Relaxed structures from a DFT study of WCl5 adsorbed on TiN(111), with a full layer of O in the places of the next N

They can include metastable forms and reference structures, such as a clean host or a free molecule. Learned potentials proposed many of the starting structures, and made any amorphous part.

A slab (Cl5N36O24Ti48W, net moment 1.8 μB), relaxed in vdW-DF2 with the first 48 atoms held:
114
Lattice="10.6041 0 0 -5.3021 9.1834 0 0 0 30.744" pbc="T T F"
O 1.768 0 5.124
O 7.069 0 5.124
O -0.883 1.531 5.124
O 4.418 1.531 5.124
O 1.768 3.061 5.124
O 7.069 3.061 5.124
O -0.883 4.592 5.124
O 4.418 4.592 5.124
O -3.535 6.122 5.124
O 1.768 6.122 5.124
O -0.883 7.653 5.124
O 4.418 7.653 5.124
Ti 3.534 0 6.098
Ti 8.837 0 6.098
Ti 0.883 1.531 6.098
Ti 6.186 1.531 6.098
Ti -1.768 3.061 6.098
Ti 3.534 3.061 6.098
Ti 0.883 4.592 6.098
Ti 6.186 4.592 6.098
Ti -1.768 6.122 6.098
Ti 3.534 6.122 6.098
Ti -4.418 7.653 6.098
Ti 0.883 7.653 6.098
N 0 0 7.348
N 5.302 0 7.348
N 2.651 1.531 7.348
N 7.953 1.531 7.348
N 0 3.061 7.348
N 5.302 3.061 7.348
N -2.651 4.592 7.348
N 2.651 4.592 7.348
N 0 6.122 7.348
N 5.302 6.122 7.348
N -2.651 7.653 7.348
N 2.651 7.653 7.348
Ti 1.768 0 8.597
Ti 7.069 0 8.597
Ti -0.883 1.531 8.597
Ti 4.418 1.531 8.597
Ti 1.768 3.061 8.597
Ti 7.069 3.061 8.597
Ti -0.883 4.592 8.597
Ti 4.418 4.592 8.597
Ti -3.535 6.122 8.597
Ti 1.768 6.122 8.597
Ti -0.883 7.653 8.597
Ti 4.418 7.653 8.597
N 0.892 1.519 9.83
N 6.193 1.545 9.829
N 0.881 4.595 9.85
N -1.766 6.123 9.835
N 3.52 6.124 9.828
N -4.414 7.653 9.85
N 8.838 0.002 9.857
N -1.768 3.066 9.851
N 3.535 3.062 9.858
N 6.19 4.594 9.85
N 0.88 7.65 9.851
N -1.768 9.179 9.852
Ti 5.332 0.053 11.046
Ti 0.027 3.014 11.047
Ti 5.247 6.123 11.046
Ti 0.032 0.005 11.102
Ti 2.634 1.504 11.093
Ti 7.934 1.561 11.095
Ti 5.336 3.06 11.097
Ti 2.639 4.621 11.098
Ti -2.615 7.596 11.149
Ti 2.636 7.627 11.092
Ti -2.615 4.656 11.152
Ti -0.066 6.126 11.15
N 7.065 0.015 12.349
N 4.432 1.532 12.348
N -0.848 4.536 12.294
N 4.412 4.601 12.349
N 7.003 6.125 12.295
N -0.849 7.713 12.295
N 1.77 0.001 12.354
N -0.872 1.532 12.351
N 1.763 3.049 12.355
N 7.072 3.066 12.354
N 1.766 6.124 12.35
N 4.411 7.646 12.351
Ti -1.755 3.128 13.531
Ti 0.83 4.626 13.536
Ti 6.234 4.639 13.532
Ti -4.364 7.618 13.534
Ti 0.832 7.636 13.533
Ti -1.754 9.127 13.53
Ti 8.849 0.008 13.645
Ti 3.535 3.083 13.646
Ti 3.56 6.141 13.739
Ti 6.179 1.517 13.784
Ti 0.886 1.565 13.78
O -0.002 0.023 14.55
O 2.67 4.599 14.549
O 5.306 0.007 14.578
O 2.643 1.544 14.555
O 7.94 1.52 14.557
O 5.298 3.041 14.552
O 0.002 3.06 14.58
O 5.292 6.123 14.582
O 2.668 7.653 14.551
O -2.639 4.618 14.696
O -0.023 6.126 14.697
O -2.639 7.634 14.697
Ti -1.765 6.126 15.366
Cl 5.338 4.222 17.638
Cl -1.752 6.125 17.61
Cl 5.311 7.989 17.632
Cl 2.103 6.087 17.659
W 4.27 6.098 18.362
Cl 4.296 6.104 20.644
